Relaxed surfaces of MnMoC (Pmn21)

Miller indices refer to the conventional cell with roughly a = 3.0 Å, b = 4.6 Å, c = 5.0 Å. A slab's termination, or an adsorbate's site, needn't be the most stable one. Unless it was free, the lattice is the bulk crystal's, which may come from another functional.

A (110) slab (20 C, 20 Mn and 20 Mo atoms), relaxed in r2SCAN:
60
Lattice="5.0465 0 0 0 10.9989 0 0 0 25.922" pbc="T T F"
Mn 3.342 5.48 7.495
Mn 3.342 10.979 7.495
Mo 4.177 2.727 7.594
Mo 4.177 8.227 7.594
C 0.078 0.892 7.803
C 2.379 3.739 7.799
C 0.078 6.392 7.803
C 2.379 9.238 7.799
Mn 0.774 4.679 8.511
Mn 0.774 10.178 8.511
Mo 1.723 1.978 8.59
Mo 1.723 7.478 8.59
Mo 4.267 1.126 9.819
Mn 3.373 3.867 9.841
Mo 4.267 6.626 9.819
Mn 3.373 9.367 9.841
C 0.043 4.779 10.395
C 0.043 10.279 10.395
C 2.527 2.175 10.512
C 2.527 7.674 10.512
Mo 1.761 0.343 11.101
Mn 0.812 3.057 11.068
Mo 1.761 5.842 11.101
Mn 0.812 8.556 11.068
Mo 4.289 4.97 12.314
Mo 4.289 10.469 12.314
Mn 3.324 2.272 12.356
Mn 3.324 7.772 12.356
C 0.036 3.139 12.91
C 0.036 8.639 12.91
C 2.559 0.537 13.012
C 2.559 6.037 13.012
Mn 0.8 1.404 13.566
Mo 1.765 4.206 13.608
Mn 0.8 6.904 13.566
Mo 1.765 9.705 13.608
Mo 4.284 3.334 14.821
Mo 4.284 8.833 14.821
Mn 3.335 0.62 14.854
Mn 3.335 6.119 14.854
C 0.003 1.501 15.41
C 0.003 7.001 15.41
C 2.566 4.396 15.527
C 2.566 9.896 15.527
Mo 1.743 2.55 16.103
Mn 0.85 5.309 16.081
Mo 1.743 8.049 16.103
Mn 0.85 10.808 16.081
Mo 4.246 1.698 17.332
Mo 4.246 7.198 17.332
Mn 3.297 4.497 17.411
Mn 3.297 9.997 17.411
C 2.601 2.784 18.119
C 4.902 5.437 18.123
C 2.601 8.283 18.119
C 4.902 10.936 18.123
Mo 1.654 0.949 18.328
Mo 1.654 6.448 18.328
Mn 0.819 3.696 18.426
Mn 0.819 9.195 18.426

A (012) slab (12 C, 12 Mn and 12 Mo atoms, net moment 0.9 μB), relaxed in r2SCAN with the first 12 atoms held:
36
Lattice="2.9915 0 0 0 10.5189 0 0 0 26.8464" pbc="T T F"
C 1.496 4.569 11.718
Mo 0 1.192 12.646
Mo 1.496 6.526 12.606
C 0 7.971 12.734
Mn 0 3.985 12.915
Mn 1.496 9.294 12.888
C 1.496 0.52 13.932
Mo 1.496 2.477 14.82
C 0 3.922 14.947
Mo 0 7.662 14.86
Mn 1.496 5.245 15.102
Mn 0 10.455 15.129
C 1.496 0.395 8.12
C 0 5.496 8.206
Mo 1.496 4.11 8.338
Mo 0 9.401 8.314
Mn 0 1.666 8.474
Mn 1.496 6.827 8.468
C 1.496 8.552 9.534
Mo 1.496 0.089 10.339
Mo 0 5.257 10.428
C 0 1.552 10.553
Mn 1.496 2.88 10.595
Mn 0 8.011 10.702
C 1.496 6.983 16.143
Mo 1.496 8.946 17.014
Mo 0 3.644 17.086
C 0 10.423 17.154
Mn 1.496 1.236 17.273
Mn 0 6.402 17.36
C 1.496 2.942 18.367
Mo 0 9.984 19.131
Mo 1.496 4.901 19.247
Mn 0 2.253 19.52
C 0 6.268 19.483
Mn 1.496 7.658 19.551

A (011) slab (16 C, 16 Mn and 16 Mo atoms), relaxed in r2SCAN with the first 20 atoms held:
48
Lattice="2.9915 0 0 0 13.6765 0 0 0 27.5517" pbc="T T F"
Mn 1.496 4.325 11.707
Mn 1.496 11.163 11.707
C 0 3.023 11.989
C 0 9.862 11.989
C 1.496 6.314 12.129
C 1.496 13.153 12.129
Mo 1.496 1.615 12.336
Mo 1.496 8.453 12.336
Mn 0 6.149 13.451
Mn 0 12.988 13.451
Mo 0 3.42 14.101
Mo 0 10.258 14.101
Mn 1.496 1.211 15.112
Mn 1.496 8.049 15.112
C 0 6.748 15.394
C 0 13.586 15.394
C 1.496 3.2 15.535
C 1.496 10.038 15.535
Mo 1.496 5.339 15.741
Mo 1.496 12.177 15.741
Mo 0 2.807 7.45
Mo 0 9.645 7.45
Mn 1.496 0.571 8.329
Mn 1.496 7.409 8.329
C 0 6.085 8.489
C 0 12.924 8.489
C 1.496 2.571 8.753
C 1.496 9.41 8.753
Mo 1.496 4.762 8.925
Mo 1.496 11.6 8.925
Mn 0 2.355 10.091
Mn 0 9.193 10.091
Mo 0 6.522 10.696
Mo 0 13.36 10.696
Mn 0 3.026 16.85
Mn 0 9.864 16.85
Mo 0 0.342 17.508
Mo 0 7.18 17.508
Mn 1.496 4.929 18.454
Mn 1.496 11.767 18.454
C 1.496 0.058 18.94
C 0 3.676 18.863
C 1.496 6.897 18.94
C 0 10.514 18.863
Mo 1.496 2.269 19.121
Mo 1.496 9.108 19.12
Mn 0 0.22 20.277
Mn 0 7.058 20.278

A (111) slab (20 C, 20 Mn and 20 Mo atoms, net moment 3 μB), relaxed in r2SCAN with the first 24 atoms held:
60
Lattice="5.8665 0 0 -2.8156 10.5673 0 0 0 25.8175" pbc="T T F"
C 1.424 1.848 10.754
C 2.949 7.132 10.754
Mo 2.901 0.294 10.89
Mo -0.032 0.368 10.931
Mo -1.44 5.577 10.89
Mo 1.494 5.651 10.931
C 4.357 3.697 11.785
C 0.016 8.981 11.785
Mn 4.257 1.93 12.723
Mn 1.323 1.979 12.75
Mn -0.084 7.214 12.723
Mn 2.849 7.263 12.75
C -0.102 0.595 13.001
C 1.424 5.878 13.001
Mo 2.901 4.324 13.138
Mo -1.44 9.608 13.138
Mo -0.032 4.398 13.179
Mo 1.494 9.682 13.179
C 2.832 2.444 14.033
C -1.51 7.727 14.033
Mn 2.731 0.677 14.97
Mn 5.664 0.726 14.997
Mn 1.323 6.009 14.997
Mn 4.257 5.961 14.97
C 0.02 1.063 7.524
C 2.965 3.032 8.32
C -1.459 8.273 8.282
Mn 3.002 9.725 8.287
Mn -0.084 9.773 8.327
Mn 1.608 4.498 8.375
Mn 4.307 4.489 8.36
Mo 4.416 1.542 8.652
Mo 1.492 1.658 8.662
Mo 3.003 6.861 8.728
Mo 0.075 6.941 8.755
C 0.02 5.008 9.47
C 1.509 10.23 9.525
Mn -0.067 3.203 10.442
Mn 2.865 3.219 10.522
Mn -1.464 8.474 10.498
Mn 1.412 8.458 10.462
C -0.117 4.629 15.237
C 1.396 9.927 15.239
Mo 1.364 3.072 15.393
Mo -0.049 8.414 15.431
Mo 2.882 8.384 15.385
Mo 4.292 3.131 15.46
C 2.823 6.433 16.245
C 1.293 1.182 16.278
Mn 2.816 4.74 17.261
Mn -0.181 4.819 17.281
Mn -1.54 10.03 17.279
Mn 1.405 10.113 17.266
Mo -0.224 1.888 17.49
Mo 2.813 1.905 17.512
Mo -1.548 7.312 17.483
Mo 1.386 7.308 17.479
C -0.074 8.771 17.603
C 4.235 3.403 17.684
C 2.847 8.759 17.656
